Relaxed point defects in TaSbO5 (Cc)

Each is one defect in a periodic cell, named by the atoms that it adds and removes. Nearby atoms may have rearranged, and its site needn't be the most stable one. Unless it was free, the lattice is the bulk crystal's, which may come from another functional.

O in place of one Ta atom (O51Sb10Ta9, charge -3), loosely relaxed in r2SCAN:
70
Lattice="7.771 2.4049 -5.2497 -6.4577 7.2146 -0.0417 5.1444 7.2146 5.3331" pbc="T T T"
O 1.067 10.031 -4.273
O 8.526 3.81 -4.243
Sb 5.66 3.662 -4.131
Ta 2.696 5.959 -3.817
O 4.703 2.054 -3.262
O 4.674 6.81 -3.258
O 8.62 5.48 -2.815
O 2.151 7.497 -2.806
O 5.789 4.425 -2.377
O -0.679 6.851 -2.421
O 5.728 9.238 -2.372
O 3.139 5.111 -1.941
O 9.621 7.683 -1.874
O 3.114 9.974 -1.776
Sb 4.961 5.945 -1.451
Sb -1.479 8.371 -1.502
Sb 4.89 10.789 -1.529
O 0.345 4.341 -1.295
O 0.308 9.174 -1.347
Ta 8.494 6.05 -1.205
O 6.714 6.744 -1.167
Ta 2.063 8.513 -1.245
Ta 8.477 10.86 -1.181
O 6.751 11.517 -1.233
Ta 1.986 3.451 -1.092
O -2.382 5.146 -0.696
O 3.976 2.705 -0.585
O 4.004 7.544 -0.614
O 10.471 10.007 -0.606
O 4.013 12.427 -0.618
O 1.206 1.856 -0.372
O 1.5 11.7 -0.176
O 1.513 6.925 -0.131
O 7.966 9.307 -0.122
O 7.953 14.048 -0.127
O -1.398 2.819 0.229
O -1.303 7.557 0.213
O 5.094 9.988 0.238
O 5.071 5.111 0.278
O 5.104 14.825 0.281
O -3.883 6.717 0.57
O 2.471 4.388 0.685
O 2.461 9.234 0.742
O 8.954 11.629 0.74
O 2.511 14.098 0.762
Sb -2.159 6.05 1.135
Sb 4.3 8.469 1.155
Sb -2.145 10.808 1.193
Sb 4.32 13.276 1.173
O -0.357 5.307 1.35
Ta 1.378 5.968 1.432
O 6.105 7.707 1.401
O -0.314 10.096 1.358
Ta 1.388 10.847 1.449
O 6.111 12.491 1.389
Ta 7.838 8.383 1.48
O 3.367 6.865 2.009
O -2.989 9.277 2
O 3.404 11.658 2.002
O 0.813 7.521 2.477
O 7.317 9.919 2.541
O 0.9 12.339 2.521
O 4.431 9.264 2.899
O -2.018 11.693 2.888
O 1.84 9.98 3.347
O 1.851 14.793 3.323
Sb 3.658 6.009 3.827
Sb 3.679 10.805 3.816
O 5.462 6.723 3.978
Ta 0.722 13.281 4.19

O in place of one Ta atom (O51Sb10Ta9, charge -5), loosely relaxed in r2SCAN:
70
Lattice="7.771 2.4049 -5.2497 -6.4577 7.2146 -0.0417 5.1444 7.2146 5.3331" pbc="T T T"
Sb 6.339 3.532 -4.047
Ta 2.693 5.896 -3.861
O 4.711 6.798 -3.294
O 4.659 2.056 -3.229
O 0.922 9.386 -3.223
O 8.488 5.238 -2.819
O 2.217 7.377 -2.78
O 5.782 4.398 -2.413
O -0.671 6.903 -2.419
O 5.749 9.257 -2.401
O 3.159 5.091 -1.953
O 9.615 7.652 -1.946
O 3.155 10.031 -1.807
Ta 1.843 8.733 -1.551
Sb 4.923 10.81 -1.555
Sb 4.983 5.948 -1.5
Sb -1.523 8.419 -1.496
O 0.311 4.437 -1.366
Ta 8.521 6.036 -1.293
O 6.751 6.742 -1.231
O 6.792 11.511 -1.248
Ta 1.965 3.551 -1.118
Ta 8.528 10.9 -1.068
O 0.123 9.268 -0.913
O -2.385 5.134 -0.712
O 4.06 7.531 -0.66
O 3.883 2.724 -0.558
O 4.014 12.433 -0.639
O 10.652 10.007 -0.49
O 1.104 2.167 -0.256
O 1.48 7.077 -0.242
O 8.035 9.277 -0.151
O 1.491 11.75 -0.165
O 7.917 14.044 -0.154
O -1.462 2.839 0.23
O 5.106 5.101 0.227
O -1.381 7.548 0.206
O 5.132 10.016 0.203
O 5.106 14.783 0.221
O 0.564 1.146 0.524
O -3.892 6.676 0.58
O 2.471 4.512 0.68
O 2.468 9.294 0.656
O 8.884 11.657 0.701
O 2.5 14.093 0.758
Sb -2.152 6.024 1.121
Sb 4.291 8.49 1.061
Sb -2.167 10.847 1.161
Sb 4.299 13.298 1.176
O -0.308 5.356 1.319
Ta 1.396 6.155 1.32
O 6.126 7.76 1.36
Ta 1.384 10.83 1.422
O 6.079 12.482 1.355
Ta 7.876 8.425 1.501
O -0.346 10.157 1.456
O 3.377 6.894 1.972
O -3.003 9.327 2
O 3.405 11.675 1.988
O 0.906 7.577 2.514
O 7.28 9.95 2.526
O 0.933 12.341 2.523
O 4.435 9.277 2.834
O -2.015 11.724 2.852
O 1.873 9.985 3.324
O 1.802 14.807 3.355
Sb 3.641 6.009 3.794
Sb 3.686 10.799 3.796
O 5.456 6.703 3.935
Ta 0.711 13.256 4.189

O in place of one Ta atom (O51Sb10Ta9, charge -7), loosely relaxed in r2SCAN:
70
Lattice="7.771 2.4049 -5.2497 -6.4577 7.2146 -0.0417 5.1444 7.2146 5.3331" pbc="T T T"
Sb 6.644 3.72 -3.919
Ta 2.688 5.896 -3.876
O 4.753 6.755 -3.28
O 4.52 1.888 -3.163
O 1.248 9.442 -3.082
O 8.203 5.085 -2.815
O 2.282 7.321 -2.734
O -0.704 6.871 -2.42
O 5.756 9.22 -2.409
O 5.743 4.414 -2.221
O 9.556 7.539 -2.01
O 3.179 5.114 -1.945
O 3.257 10.051 -1.686
O 0.358 4.52 -1.468
Sb -1.545 8.378 -1.459
Ta 1.919 8.727 -1.521
Sb 5.02 10.801 -1.533
Sb 4.999 5.963 -1.427
Ta 8.496 5.963 -1.307
O 6.844 11.473 -1.276
Ta 2.005 3.633 -1.21
O 6.795 6.768 -1.156
Ta 8.649 10.835 -1.076
O 0.128 9.175 -0.916
O 10.415 9.964 -0.862
O -2.423 5.191 -0.758
O 4.082 7.568 -0.652
O 4.015 12.441 -0.652
O 3.915 2.741 -0.558
O 1.219 2.227 -0.369
O 1.482 7.022 -0.277
O 7.973 9.25 -0.163
O 7.875 14.056 -0.155
O 1.484 11.717 -0.148
O -1.299 3.016 0.168
O -1.423 7.528 0.245
O 5.17 10.017 0.245
O 5.02 14.863 0.228
O 5.059 5.17 0.344
O 0.866 1.168 0.433
O -3.907 6.593 0.639
O 2.452 4.486 0.673
O 2.464 9.296 0.712
O 8.854 11.678 0.658
O 2.451 14.05 0.726
Sb -2.153 5.959 1.124
Sb 4.305 8.497 1.093
Sb 4.271 13.329 1.149
Sb -2.205 10.851 1.17
O -0.315 5.312 1.298
Ta 1.371 6.164 1.299
O 6.057 12.529 1.302
O 6.106 7.746 1.424
O -0.377 10.161 1.443
Ta 7.891 8.44 1.502
Ta 1.351 10.828 1.473
O 3.35 6.854 1.898
O -3.034 9.334 2.028
O 3.388 11.698 1.956
O 0.815 7.587 2.409
O 7.267 10.016 2.438
O 0.88 12.345 2.552
O 4.428 9.304 2.843
O -2.065 11.69 2.887
O 1.876 10.018 3.318
O 1.714 14.798 3.431
Sb 3.561 6 3.748
Sb 3.72 10.88 3.763
O 5.364 6.696 3.945
Ta 0.645 13.301 4.219

O in place of one Ta atom (O51Sb10Ta9, charge -2, atomic moments summing to 0.9 μB), loosely relaxed in r2SCAN:
70
Lattice="7.771 2.4049 -5.2497 -6.4577 7.2146 -0.0417 5.1444 7.2146 5.3331" pbc="T T T"
O 1.096 10.109 -4.166
Sb 5.635 3.68 -4.116
Ta 2.693 6.017 -3.874
O 4.722 2.063 -3.262
O 4.678 6.811 -3.259
O 8.484 5.348 -2.822
O 2.156 7.517 -2.826
O 5.743 4.427 -2.357
O -0.679 6.846 -2.413
O 5.73 9.236 -2.384
O 3.119 5.148 -1.938
O 9.629 7.64 -1.901
O 3.12 9.974 -1.798
Sb -1.48 8.372 -1.503
Sb 4.898 10.78 -1.529
Sb 5.017 5.999 -1.445
O 0.363 4.279 -1.259
Ta 2.058 8.531 -1.253
O 0.302 9.182 -1.338
Ta 2.117 3.665 -1.185
Ta 8.522 6.014 -1.237
O 6.759 6.771 -1.153
Ta 8.468 10.869 -1.167
O 6.75 11.523 -1.233
O -2.367 5.133 -0.702
O 3.917 2.7 -0.578
O 4.017 7.555 -0.624
O 10.486 10.003 -0.575
O 4.01 12.419 -0.622
O 1.001 1.829 -0.302
O 1.526 6.917 -0.154
O 1.499 11.692 -0.177
O 7.934 14.031 -0.195
O 7.966 9.325 -0.094
O -1.403 2.812 0.241
O -1.307 7.574 0.219
O 5.1 9.986 0.239
O 5.045 5.113 0.257
O 5.109 14.809 0.284
O -3.877 6.678 0.549
O 2.457 4.374 0.709
O 2.466 9.229 0.725
O 8.937 11.645 0.757
O 2.51 14.092 0.777
O 0.906 1.326 0.915
Sb -2.142 6.047 1.122
Sb 4.298 8.471 1.157
Sb -2.15 10.814 1.206
Sb 4.319 13.266 1.181
O -0.343 5.307 1.347
O -0.325 10.099 1.348
Ta 1.381 6.004 1.43
O 6.097 7.69 1.404
Ta 1.384 10.838 1.439
O 6.123 12.497 1.401
Ta 7.832 8.345 1.472
O 3.362 6.873 2.021
O -3.009 9.297 2.019
O 3.408 11.646 2.004
O 0.808 7.525 2.489
O 0.902 12.347 2.489
O 7.306 9.861 2.613
O 4.438 9.256 2.902
O -1.99 11.715 2.884
O 1.85 14.799 3.329
O 1.839 9.973 3.35
Sb 3.658 6.003 3.836
Sb 3.677 10.785 3.815
O 5.465 6.722 4.016
Ta 0.73 13.273 4.154

O in place of one Ta atom (O51Sb10Ta9, charge -4, atomic moments summing to 0.9 μB), loosely relaxed in r2SCAN:
70
Lattice="7.771 2.4049 -5.2497 -6.4577 7.2146 -0.0417 5.1444 7.2146 5.3331" pbc="T T T"
Sb 5.837 3.498 -3.993
Ta 2.716 5.9 -3.872
O 0.835 9.607 -3.363
O 4.726 6.781 -3.281
O 4.599 2.049 -3.214
O 2.19 7.442 -2.905
O 8.509 5.211 -2.833
O -0.661 6.94 -2.418
O 5.731 9.252 -2.391
O 5.74 4.428 -2.329
O 3.156 5.161 -1.96
O 9.625 7.635 -1.954
Ta 1.727 8.828 -1.752
O 3.125 10.035 -1.836
Sb 4.918 10.809 -1.552
Sb -1.582 8.384 -1.451
Sb 5.013 6.005 -1.447
O 0.313 4.391 -1.321
Ta 8.547 6.027 -1.313
Ta 2.046 3.64 -1.21
O 6.787 6.765 -1.229
O 6.787 11.516 -1.224
Ta 8.509 10.869 -1.122
O 0.06 9.286 -0.988
O -2.353 5.069 -0.67
O 4.086 7.546 -0.651
O 3.927 2.767 -0.578
O 4.012 12.421 -0.632
O 10.557 9.953 -0.512
O 1.334 2.096 -0.365
O 1.48 7.116 -0.29
O 1.494 11.748 -0.167
O 7.945 13.969 -0.195
O 7.988 9.285 -0.13
O -1.398 7.545 0.244
O 5.107 10.021 0.206
O 5.095 14.758 0.245
O -1.317 2.664 0.256
O 5.105 5.138 0.267
O 0.928 1.333 0.608
O -3.877 6.607 0.574
O 2.476 4.508 0.653
O 2.458 9.316 0.685
O 8.997 11.599 0.747
O 2.501 14.09 0.78
Sb -2.125 5.989 1.141
Sb 4.25 8.501 1.063
Sb -2.142 10.86 1.169
Sb 4.3 13.269 1.2
O -0.276 5.357 1.315
Ta 1.426 6.176 1.254
O 6.076 7.733 1.385
O -0.328 10.153 1.443
Ta 1.406 10.837 1.421
O 6.108 12.478 1.387
Ta 7.82 8.362 1.474
O 3.353 6.897 1.982
O -2.987 9.346 2.011
O 3.413 11.665 2.03
O 0.867 7.569 2.494
O 7.29 9.946 2.505
O 0.927 12.351 2.527
O 4.445 9.249 2.848
O -1.975 11.745 2.861
O 1.873 9.966 3.36
O 1.784 14.796 3.357
Sb 3.63 5.989 3.811
Sb 3.699 10.734 3.847
O 5.431 6.734 4.082
Ta 0.688 13.224 4.193

O in place of one Ta atom (O51Sb10Ta9, charge -6, atomic moments summing to 0.8 μB), loosely relaxed in r2SCAN:
70
Lattice="7.771 2.4049 -5.2497 -6.4577 7.2146 -0.0417 5.1444 7.2146 5.3331" pbc="T T T"
Ta 2.681 5.911 -3.894
Sb 6.864 3.867 -3.79
O 4.751 6.759 -3.285
O 4.525 1.901 -3.179
O 1.148 9.419 -3.137
O 8.212 5.094 -2.801
O 2.274 7.357 -2.746
O -0.709 6.867 -2.418
O 5.744 9.219 -2.411
O 5.719 4.401 -2.265
O 9.552 7.542 -1.996
O 3.168 5.129 -1.945
O 3.22 10.045 -1.738
Sb -1.539 8.389 -1.474
Ta 1.914 8.711 -1.499
Sb 5.003 10.8 -1.54
O 0.34 4.494 -1.426
Sb 4.975 5.974 -1.443
Ta 8.496 5.999 -1.257
O 6.844 11.455 -1.275
Ta 2.011 3.645 -1.213
O 6.781 6.758 -1.175
Ta 8.647 10.827 -1.054
O 0.139 9.199 -0.929
O 10.448 9.976 -0.783
O -2.413 5.147 -0.737
O 4.062 7.572 -0.66
O 4.006 12.43 -0.651
O 3.912 2.748 -0.566
O 1.226 2.225 -0.363
O 1.483 7.032 -0.272
O 7.977 9.236 -0.164
O 1.477 11.722 -0.154
O 7.864 14.053 -0.173
O -1.335 2.93 0.179
O -1.409 7.533 0.23
O 5.146 10.013 0.233
O 5.033 14.834 0.226
O 5.065 5.16 0.306
O 0.892 1.168 0.451
O -3.903 6.594 0.611
O 2.451 4.493 0.673
O 2.463 9.289 0.685
O 8.834 11.684 0.672
O 2.448 14.043 0.699
Sb -2.151 5.974 1.117
Sb 4.306 8.488 1.093
Sb -2.206 10.858 1.171
Sb 4.276 13.316 1.154
O -0.317 5.305 1.296
Ta 1.37 6.163 1.306
O 6.06 12.518 1.325
O 6.11 7.747 1.414
O -0.38 10.16 1.437
Ta 7.894 8.448 1.511
Ta 1.349 10.816 1.466
O 3.35 6.86 1.91
O -3.043 9.342 2.025
O 3.386 11.689 1.959
O 0.835 7.577 2.431
O 7.257 10.018 2.445
O 0.885 12.337 2.535
O 4.435 9.295 2.845
O -2.062 11.716 2.876
O 1.879 10.006 3.313
O 1.728 14.788 3.414
Sb 3.567 6.018 3.77
Sb 3.71 10.852 3.761
O 5.377 6.711 3.958
Ta 0.648 13.289 4.195

O in place of one Sb atom (O51Sb9Ta10, charge -1), loosely relaxed in r2SCAN:
70
Lattice="7.771 2.4049 -5.2497 -6.4577 7.2146 -0.0417 5.1444 7.2146 5.3331" pbc="T T T"
Sb 5.528 3.48 -4.083
O 0.917 10.131 -3.965
Ta 2.667 5.994 -3.857
Ta 2.648 10.853 -3.859
O 4.656 6.868 -3.281
O 4.603 2.007 -3.221
O 8.605 5.198 -2.798
O 2.12 7.52 -2.813
O 5.828 4.535 -2.536
O -0.745 6.849 -2.399
O 5.696 9.251 -2.335
O 3.21 5.168 -2.005
O 9.638 7.593 -1.934
O 3.081 10.009 -1.932
Sb 4.99 5.988 -1.51
Sb 4.913 10.806 -1.459
Sb -1.528 8.331 -1.443
O 0.489 4.512 -1.27
O 6.764 6.768 -1.251
O 0.268 9.139 -1.336
Ta 2.052 3.691 -1.195
Ta 1.976 8.443 -1.202
Ta 8.447 10.858 -1.238
O 6.716 11.539 -1.247
Ta 8.466 5.986 -1.107
O 4.006 7.556 -0.679
O 4.031 12.427 -0.672
O 4.061 2.748 -0.615
O -2.619 5.359 -0.58
O 10.476 9.982 -0.584
O 1.411 2.141 -0.183
O 1.477 11.673 -0.229
O -1.237 2.788 -0.121
O 1.494 6.911 -0.136
O 7.947 9.31 -0.084
O 7.878 14.062 -0.145
O 5.101 5.175 0.21
O -1.348 7.621 0.317
O 5.071 9.976 0.305
O 5.038 14.788 0.312
O 2.551 4.45 0.702
O -4.054 6.935 0.741
O 2.503 9.217 0.681
O 9.01 11.669 0.686
O 2.445 14.09 0.688
Sb 4.27 8.397 1.081
Sb -2.056 10.834 1.133
Sb -2.198 6.082 1.155
Sb 4.273 13.23 1.21
O -0.401 5.244 1.347
O -0.261 10.162 1.331
Ta 1.324 5.902 1.443
O 6.1 12.499 1.392
O 6.028 7.699 1.464
Ta 7.775 8.408 1.504
Ta 1.538 10.883 1.572
O 3.295 11.677 1.814
O -3.109 9.268 1.975
O 3.374 6.933 2.072
O 0.804 12.427 2.448
O 0.759 7.427 2.474
O 7.214 9.949 2.499
O -1.976 11.677 2.851
O 1.675 9.872 3.245
O 4.481 9.103 3.286
O 1.785 14.85 3.365
Sb 3.698 5.943 3.846
O 3.992 10.182 3.936
O 5.458 6.713 4.139
Ta 0.793 13.206 4.127

O in place of one Sb atom (O51Sb9Ta10, charge -3), loosely relaxed in r2SCAN:
70
Lattice="7.771 2.4049 -5.2497 -6.4577 7.2146 -0.0417 5.1444 7.2146 5.3331" pbc="T T T"
Sb 5.574 3.618 -4.187
Ta 2.673 5.955 -3.862
O 0.932 10.095 -3.931
Ta 2.635 10.848 -3.844
O 4.633 2.081 -3.262
O 4.622 6.858 -3.281
O 8.585 5.209 -2.82
O 2.14 7.5 -2.776
O 5.802 4.548 -2.513
O -0.739 6.872 -2.425
O 5.647 9.241 -2.359
O 3.212 5.162 -1.98
O 9.6 7.535 -2.006
O 3.083 10.044 -1.932
Sb 4.973 6.009 -1.484
Sb -1.505 8.376 -1.495
Sb 4.929 10.799 -1.449
O 0.291 9.155 -1.343
Ta 8.459 10.754 -1.335
O 6.731 11.506 -1.281
O 6.75 6.79 -1.236
Ta 2.016 8.467 -1.194
Ta 2.109 3.641 -1.129
Ta 8.447 6.018 -1.125
O 0.749 4.726 -0.679
O 4.029 12.429 -0.675
O 4.069 2.787 -0.629
O -2.636 5.353 -0.607
O 4.009 7.588 -0.612
O 10.403 9.932 -0.647
O 1.528 2.058 -0.191
O 1.481 11.694 -0.234
O 1.481 7.024 -0.091
O 7.89 9.284 -0.122
O 7.857 14.1 -0.11
O -1.124 2.603 -0.034
O 5.129 5.184 0.23
O -1.385 7.625 0.265
O 5.063 9.976 0.297
O 5.018 14.791 0.261
O -4.081 6.905 0.747
O 2.511 9.277 0.691
O 8.927 11.658 0.66
O 2.439 14.119 0.671
O 2.663 4.38 0.756
Sb -2.235 6.077 1.13
Sb 4.262 8.453 1.233
Sb -2.006 10.831 1.161
Sb 4.259 13.252 1.183
Ta 1.263 5.747 1.251
O -0.238 10.137 1.267
O 6.074 12.505 1.436
O -0.508 5.223 1.463
O 6.066 7.713 1.454
Ta 7.772 8.476 1.512
Ta 1.554 10.889 1.573
O 3.29 11.718 1.84
O 3.343 6.838 2
O -3.084 9.266 1.987
O 0.755 7.321 2.405
O 7.208 10.036 2.483
O 0.779 12.433 2.453
O -1.947 11.652 2.89
O 4.651 9.126 3.106
O 1.556 9.863 3.199
O 1.79 14.874 3.353
Sb 3.638 5.946 3.783
O 3.839 10.083 3.955
O 5.425 6.699 4.113
Ta 0.757 13.232 4.119

O in place of one Sb atom (O51Sb9Ta10, charge -5), loosely relaxed in r2SCAN:
70
Lattice="7.771 2.4049 -5.2497 -6.4577 7.2146 -0.0417 5.1444 7.2146 5.3331" pbc="T T T"
Sb 5.596 3.635 -4.187
Ta 2.649 5.952 -3.866
O 0.924 10.046 -3.926
Ta 2.633 10.785 -3.793
O 4.698 2.048 -3.304
O 4.594 6.828 -3.291
O 8.549 5.148 -2.795
O 2.126 7.488 -2.811
O 5.727 4.509 -2.471
O -0.755 6.85 -2.462
O 5.645 9.239 -2.392
O 3.111 5.129 -1.978
O 9.52 7.481 -1.95
O 3.109 10.026 -1.947
Sb 4.876 5.991 -1.472
Sb -1.496 8.369 -1.519
Sb 4.966 10.807 -1.473
O 0.3 9.122 -1.359
Ta 8.499 10.762 -1.353
O 6.665 6.764 -1.258
O 6.778 11.527 -1.315
Ta 1.871 3.589 -1.163
Ta 2.049 8.448 -1.172
Ta 8.364 6.023 -1.138
O 4.037 2.745 -0.675
O 10.477 9.971 -0.675
O 4.002 12.398 -0.696
O 0.706 4.864 -0.569
O -2.66 5.338 -0.619
O 3.979 7.583 -0.623
O 7.969 9.26 -0.197
O 1.402 11.735 -0.208
O 1.591 1.994 -0.116
O 1.48 7.05 -0.07
O 7.83 14.106 -0.121
O 5.072 5.15 0.228
O -1.389 7.588 0.232
O 5.121 9.99 0.224
O 5.022 14.754 0.225
O -1.124 2.764 0.25
O 2.406 9.382 0.55
O 8.948 11.665 0.649
O 2.453 14.084 0.647
O 2.588 4.263 0.729
O -4.085 6.862 0.745
Sb -2.218 6.037 1.118
Sb -2.058 10.784 1.113
Sb 4.238 13.216 1.149
Ta 1.306 5.737 1.249
O -0.271 10.117 1.279
O 6.207 7.65 1.366
Sb 4.334 8.531 1.356
O 6.055 12.477 1.416
O -0.499 5.243 1.548
Ta 7.834 8.481 1.47
Ta 1.542 10.837 1.54
O 3.274 11.696 1.829
O 3.195 6.584 1.961
O -3.086 9.225 1.971
O 0.752 7.352 2.391
O 7.302 10.039 2.4
O 0.765 12.394 2.476
O -1.99 11.561 2.873
O 1.681 9.841 3.185
O 1.798 14.854 3.33
O 5.201 10.024 3.473
Sb 3.595 5.878 3.738
O 5.382 6.705 4.017
Ta 0.736 13.237 4.097
O 3.982 10.35 4.191

O in place of one Sb atom (O51Sb9Ta10, charge -2, atomic moments summing to 0.9 μB), loosely relaxed in r2SCAN:
70
Lattice="7.771 2.4049 -5.2497 -6.4577 7.2146 -0.0417 5.1444 7.2146 5.3331" pbc="T T T"
Sb 5.538 3.56 -4.157
O 0.914 10.134 -3.978
Ta 2.673 5.962 -3.858
Ta 2.64 10.851 -3.844
O 4.62 6.863 -3.28
O 4.602 2.065 -3.238
O 8.592 5.212 -2.816
O 2.125 7.501 -2.788
O 5.832 4.562 -2.56
O -0.736 6.866 -2.414
O 5.649 9.242 -2.346
O 3.232 5.146 -1.998
O 9.616 7.547 -2.002
O 3.079 10.039 -1.933
Sb 4.989 5.998 -1.501
Sb -1.516 8.354 -1.474
Sb 4.928 10.806 -1.453
O 0.273 9.165 -1.357
Ta 8.456 10.76 -1.338
O 6.735 11.511 -1.277
O 6.758 6.786 -1.232
Ta 1.99 8.469 -1.207
Ta 2.128 3.651 -1.127
Ta 8.462 6.022 -1.123
O 0.753 4.726 -0.692
O 4.037 12.433 -0.672
O 4.062 2.773 -0.617
O -2.627 5.36 -0.602
O 4.002 7.563 -0.646
O 10.429 9.95 -0.624
O 1.482 2.085 -0.182
O 1.495 11.69 -0.232
O -1.245 2.712 -0.099
O 1.471 7.032 -0.087
O 7.913 9.301 -0.099
O 7.861 14.085 -0.119
O 5.148 5.165 0.209
O -1.378 7.625 0.288
O 5.078 9.97 0.302
O 5.018 14.8 0.275
O -4.083 6.911 0.744
O 2.526 9.272 0.674
O 8.96 11.658 0.66
O 2.438 14.117 0.681
O 2.673 4.4 0.757
Sb -2.236 6.08 1.141
Sb 4.264 8.418 1.145
Sb -1.998 10.828 1.162
Sb 4.266 13.251 1.192
Ta 1.254 5.747 1.251
O -0.227 10.13 1.296
O 6.081 12.499 1.437
O -0.51 5.209 1.46
O 6.044 7.711 1.472
Ta 7.766 8.463 1.52
Ta 1.561 10.891 1.566
O 3.306 11.707 1.841
O 3.362 6.883 2.024
O -3.088 9.268 1.984
O 0.751 7.312 2.417
O 7.159 10.011 2.506
O 0.794 12.425 2.454
O -1.933 11.659 2.885
O 4.534 9.085 3.189
O 1.637 9.837 3.2
O 1.783 14.871 3.359
Sb 3.656 5.94 3.792
O 3.863 10.117 3.898
O 5.435 6.705 4.114
Ta 0.762 13.218 4.124

O in place of one Sb atom (O51Sb9Ta10, charge -4, atomic moments summing to 0.9 μB), loosely relaxed in r2SCAN:
70
Lattice="7.771 2.4049 -5.2497 -6.4577 7.2146 -0.0417 5.1444 7.2146 5.3331" pbc="T T T"
Sb 5.584 3.615 -4.174
Ta 2.657 5.942 -3.86
O 0.922 10.045 -3.919
Ta 2.626 10.791 -3.802
O 4.665 2.047 -3.293
O 4.6 6.828 -3.279
O 8.568 5.163 -2.805
O 2.135 7.484 -2.788
O 5.744 4.492 -2.467
O -0.75 6.861 -2.451
O 5.646 9.239 -2.38
O 3.129 5.115 -1.979
O 9.56 7.505 -1.991
O 3.101 10.028 -1.941
Sb 4.904 5.972 -1.479
Sb -1.517 8.364 -1.509
Sb 4.961 10.811 -1.471
Ta 8.496 10.763 -1.353
O 6.694 6.751 -1.26
O 0.282 9.137 -1.349
O 6.773 11.524 -1.308
Ta 1.884 3.588 -1.169
Ta 2.016 8.463 -1.188
Ta 8.399 6.02 -1.141
O 4.021 2.748 -0.671
O 10.477 9.971 -0.664
O 4.02 12.41 -0.692
O 0.699 4.845 -0.607
O -2.655 5.341 -0.611
O 4.003 7.575 -0.612
O 7.966 9.262 -0.185
O 1.444 11.707 -0.229
O 1.561 2.011 -0.131
O 1.487 7.051 -0.077
O 7.831 14.101 -0.111
O 5.09 5.153 0.231
O -1.394 7.596 0.244
O 5.125 9.982 0.239
O 5.026 14.767 0.237
O -1.13 2.731 0.25
O 2.479 9.334 0.593
O 2.454 14.091 0.644
O 2.601 4.307 0.714
O -4.089 6.87 0.748
O 8.946 11.659 0.65
Sb -2.231 6.047 1.126
Sb -2.052 10.79 1.113
Ta 1.281 5.742 1.241
Sb 4.247 13.228 1.161
Sb 4.323 8.466 1.252
O -0.262 10.123 1.275
O 6.168 7.633 1.361
O 6.059 12.481 1.431
O -0.503 5.238 1.52
Ta 7.816 8.471 1.469
Ta 1.55 10.848 1.541
O 3.27 11.712 1.828
O 3.274 6.714 1.981
O -3.087 9.235 1.972
O 0.757 7.339 2.393
O 7.247 10.016 2.405
O 0.765 12.381 2.475
O -1.985 11.596 2.86
O 1.685 9.824 3.169
O 1.785 14.848 3.327
O 5.053 9.993 3.44
Sb 3.621 5.902 3.756
O 5.401 6.719 4.038
Ta 0.743 13.224 4.103
O 3.914 10.336 4.206

Ta in place of one O atom (O49Sb10Ta11, charge +1), loosely relaxed in r2SCAN:
70
Lattice="7.771 2.4049 -5.2497 -6.4577 7.2146 -0.0417 5.1444 7.2146 5.3331" pbc="T T T"
Sb 5.763 3.843 -4.144
Ta 2.689 5.866 -3.864
Ta 2.793 10.793 -3.824
Ta 0.509 8.776 -3.361
O 4.633 6.837 -3.257
O 4.726 1.889 -3.171
O 2.11 7.51 -2.99
O 8.485 5.034 -2.789
O -0.601 6.946 -2.521
O 5.798 9.226 -2.362
O 5.673 4.494 -2.32
O 9.587 7.563 -1.955
O 3.081 5.192 -1.941
O 3.282 10.027 -1.903
O 0.303 4.377 -1.378
Sb 4.927 6.006 -1.419
Sb -1.681 8.33 -1.375
O 0.186 9.117 -1.441
Sb 5.079 10.778 -1.426
Ta 1.979 3.599 -1.195
Ta 8.456 6.043 -1.21
O 6.757 6.76 -1.238
Ta 2.15 8.532 -1.249
Ta 8.573 10.802 -1.201
O 6.85 11.556 -1.248
O -2.452 5.22 -0.705
O 4.011 7.626 -0.651
O 10.446 9.988 -0.74
O 4.041 12.395 -0.65
O 3.911 2.756 -0.555
O 1.463 6.937 -0.266
O 1.359 2.049 -0.183
O 1.482 11.714 -0.19
O 7.964 9.28 -0.143
O 7.97 14.031 -0.138
O -1.348 2.99 0.226
O 5.045 5.205 0.317
O -1.338 7.533 0.297
O 5.138 10.007 0.327
O 5.089 14.822 0.308
O -3.944 6.832 0.639
O 2.436 4.429 0.685
O 2.482 9.287 0.687
O 9.022 11.621 0.721
O 2.494 14.037 0.665
Sb -2.153 5.978 1.173
Sb 4.315 8.476 1.194
Sb -2.189 10.887 1.169
Sb 4.274 13.165 1.15
O -0.336 5.257 1.332
Ta 1.353 6.041 1.33
O -0.4 10.079 1.288
O 6.09 12.443 1.34
O 6.113 7.692 1.419
Ta 1.317 10.779 1.403
Ta 7.846 8.377 1.461
O 3.365 6.843 1.945
O -3.094 9.256 2.022
O 3.304 11.681 2.004
O 0.824 7.547 2.405
O 7.372 9.917 2.525
O 0.764 12.319 2.46
O 4.428 9.274 2.935
O -2.029 11.666 2.92
O 1.826 10.005 3.309
O 1.754 14.721 3.356
Sb 3.604 6.015 3.757
Sb 3.638 10.841 3.779
Ta 0.662 13.172 4.095
O 5.395 6.724 4.189
